Relaxed structures: Ta5GaSi2

One point defect at a time was put into Ta5GaSi2: Ga vacancy; Si-on-Ga antisite; Ta vacancy (4-fold site). The perfect cell has 32 atoms. Its lattice was held, and the atoms relaxed.

Ta5GaSi2 (I4/mcm), relaxed in r2SCAN:
{"group": "I4/mcm", "cell": {"a": 6.574, "c": 11.901}, "sites": [["Ga", "4a", 0, 0, 0.25], ["Si", "8h", 0.1298, 0.3702, 0], ["Ta", "4c", 0, 0, 0], ["Ta", "16l", 0.1642, 0.3358, 0.3513]]}

Ta5GaSi2 (I4/mcm), relaxed in PBEsol:
{"group": "I4/mcm", "cell": {"a": 6.55, "c": 11.843}, "sites": [["Ga", "4a", 0, 0, 0.25], ["Si", "8h", 0.1306, 0.3694, 0], ["Ta", "4c", 0, 0, 0], ["Ta", "16l", 0.1637, 0.3363, 0.3508]]}

Ta5GaSi2 (I4/mcm), relaxed in r2SCAN+SOC:
{"group": "I4/mcm", "cell": {"a": 6.571, "c": 11.903}, "sites": [["Ga", "4a", 0, 0, 0.25], ["Si", "8h", 0.13, 0.37, 0], ["Ta", "4c", 0, 0, 0], ["Ta", "16l", 0.1641, 0.3359, 0.3513]]}

A neutral Ga vacancy in Ta5GaSi2 (I4/mcm), 32-atom cell, relaxed in r2SCAN:
{"group": "C222", "cell": {"a": 9.298, "b": 11.901, "c": 9.298}, "sites": [["Ga", "2a", 0, 0, 0], ["Ga", "2c", 0, 0.5, 0.5], ["Ga", "2d", 0, 0, 0.5], ["Si", "4k", 0.25, 0.25, 0.623], ["Si", "4k", 0.25, 0.25, 0.8828], ["Si", "8l", 0.12, 0.2487, 0.2482], ["Ta", "4g", 0, 0.2444, 0], ["Ta", "4h", 0, 0.2516, 0.5], ["Ta", "8l", 0.0843, 0.4003, 0.7562], ["Ta", "8l", 0.0866, 0.1008, 0.7495], ["Ta", "8l", 0.2436, 0.4013, 0.0864], ["Ta", "8l", 0.25, 0.1021, 0.4153]]}

A neutral Ga vacancy in Ta5GaSi2 (I4/mcm), 32-atom cell, relaxed in PBEsol:
{"group": "C222", "cell": {"a": 9.263, "b": 11.843, "c": 9.263}, "sites": [["Ga", "2a", 0, 0, 0], ["Ga", "2c", 0, 0.5, 0.5], ["Ga", "2d", 0, 0, 0.5], ["Si", "4k", 0.25, 0.25, 0.6224], ["Si", "4k", 0.25, 0.25, 0.8838], ["Si", "8l", 0.1192, 0.2486, 0.2482], ["Ta", "4g", 0, 0.2446, 0], ["Ta", "4h", 0, 0.2516, 0.5], ["Ta", "8l", 0.0849, 0.401, 0.7567], ["Ta", "8l", 0.0874, 0.1, 0.7496], ["Ta", "8l", 0.2431, 0.4023, 0.0872], ["Ta", "8l", 0.25, 0.3984, 0.4148]]}

A neutral Si-on-Ga antisite in Ta5GaSi2 (I4/mcm), 32-atom cell, relaxed in r2SCAN:
{"group": "C222", "cell": {"a": 9.298, "b": 11.901, "c": 9.298}, "sites": [["Ga", "2a", 0, 0, 0], ["Ga", "2c", 0, 0.5, 0.5], ["Ga", "2d", 0, 0, 0.5], ["Si", "2b", 0, 0.5, 0], ["Si", "4k", 0.25, 0.25, 0.6204], ["Si", "4k", 0.25, 0.25, 0.8798], ["Si", "8l", 0.1202, 0.2493, 0.2501], ["Ta", "4g", 0, 0.2503, 0], ["Ta", "4h", 0, 0.2501, 0.5], ["Ta", "8l", 0.0851, 0.3993, 0.753], ["Ta", "8l", 0.086, 0.1012, 0.7501], ["Ta", "8l", 0.2467, 0.3993, 0.0854], ["Ta", "8l", 0.2497, 0.3987, 0.4139]]}

A neutral Si-on-Ga antisite in Ta5GaSi2 (I4/mcm), 32-atom cell, relaxed in PBEsol:
{"group": "C222", "cell": {"a": 9.263, "b": 11.843, "c": 9.263}, "sites": [["Ga", "2a", 0, 0, 0], ["Ga", "2c", 0, 0.5, 0.5], ["Ga", "2d", 0, 0, 0.5], ["Si", "2b", 0, 0.5, 0], ["Si", "4k", 0.25, 0.25, 0.6196], ["Si", "4k", 0.25, 0.25, 0.8805], ["Si", "8l", 0.1195, 0.2493, 0.2501], ["Ta", "4g", 0, 0.25, 0], ["Ta", "4h", 0, 0.2501, 0.5], ["Ta", "8l", 0.0855, 0.3997, 0.753], ["Ta", "8l", 0.0866, 0.1007, 0.75], ["Ta", "8l", 0.2467, 0.3998, 0.0859], ["Ta", "8l", 0.2497, 0.3992, 0.4134]]}

A neutral Ta vacancy (4-fold site) in Ta5GaSi2 (I4/mcm), 32-atom cell, relaxed in r2SCAN:
{"group": "C2/m", "cell": {"a": 9.298, "b": 11.901, "c": 9.298, "beta": 90.0}, "sites": [["Ga", "4g", 0, 0.2488, 0], ["Ga", "4h", 0, 0.2528, 0.5], ["Si", "4i", 0.1119, 0, 0.2365], ["Si", "4i", 0.1236, 0.5, 0.7502], ["Si", "4i", 0.234, 0, 0.888], ["Si", "4i", 0.2492, 0, 0.623], ["Ta", "2b", 0, 0.5, 0], ["Ta", "2c", 0, 0, 0.5], ["Ta", "2d", 0, 0.5, 0.5], ["Ta", "8j", 0.0855, 0.3542, 0.2475], ["Ta", "8j", 0.0878, 0.1523, 0.7465], ["Ta", "8j", 0.2458, 0.3495, 0.9142], ["Ta", "8j", 0.2481, 0.1471, 0.4137]]}

A neutral Ta vacancy (4-fold site) in Ta5GaSi2 (I4/mcm), 32-atom cell, relaxed in PBEsol:
{"group": "C2/m", "cell": {"a": 9.263, "b": 11.843, "c": 9.263, "beta": 90.0}, "sites": [["Ga", "4g", 0, 0.2482, 0], ["Ga", "4h", 0, 0.2534, 0.5], ["Si", "4i", 0.1102, 0, 0.2352], ["Si", "4i", 0.1231, 0.5, 0.7501], ["Si", "4i", 0.2327, 0, 0.8898], ["Si", "4i", 0.2492, 0, 0.6225], ["Ta", "2b", 0, 0.5, 0], ["Ta", "2c", 0, 0, 0.5], ["Ta", "2d", 0, 0.5, 0.5], ["Ta", "8j", 0.0861, 0.3539, 0.2468], ["Ta", "8j", 0.0886, 0.1534, 0.7462], ["Ta", "8j", 0.2452, 0.3484, 0.9129], ["Ta", "8j", 0.2476, 0.1474, 0.4134]]}

A neutral Ta vacancy (4-fold site) in Ta5GaSi2 (I4/mcm), 32-atom cell, relaxed in r2SCAN+SOC:
{"group": "C2/m", "cell": {"a": 9.293, "b": 11.903, "c": 9.293, "beta": 90.0}, "sites": [["Ga", "4g", 0, 0.2494, 0], ["Ga", "4h", 0, 0.2527, 0.5], ["Si", "4i", 0.1123, 0, 0.2371], ["Si", "4i", 0.1234, 0.5, 0.7502], ["Si", "4i", 0.2349, 0, 0.8875], ["Si", "4i", 0.2491, 0, 0.6228], ["Ta", "2b", 0, 0.5, 0], ["Ta", "2c", 0, 0, 0.5], ["Ta", "2d", 0, 0.5, 0.5], ["Ta", "8j", 0.0856, 0.354, 0.2477], ["Ta", "8j", 0.0874, 0.1521, 0.7469], ["Ta", "8j", 0.2465, 0.3497, 0.9144], ["Ta", "8j", 0.2481, 0.1472, 0.4136]]}
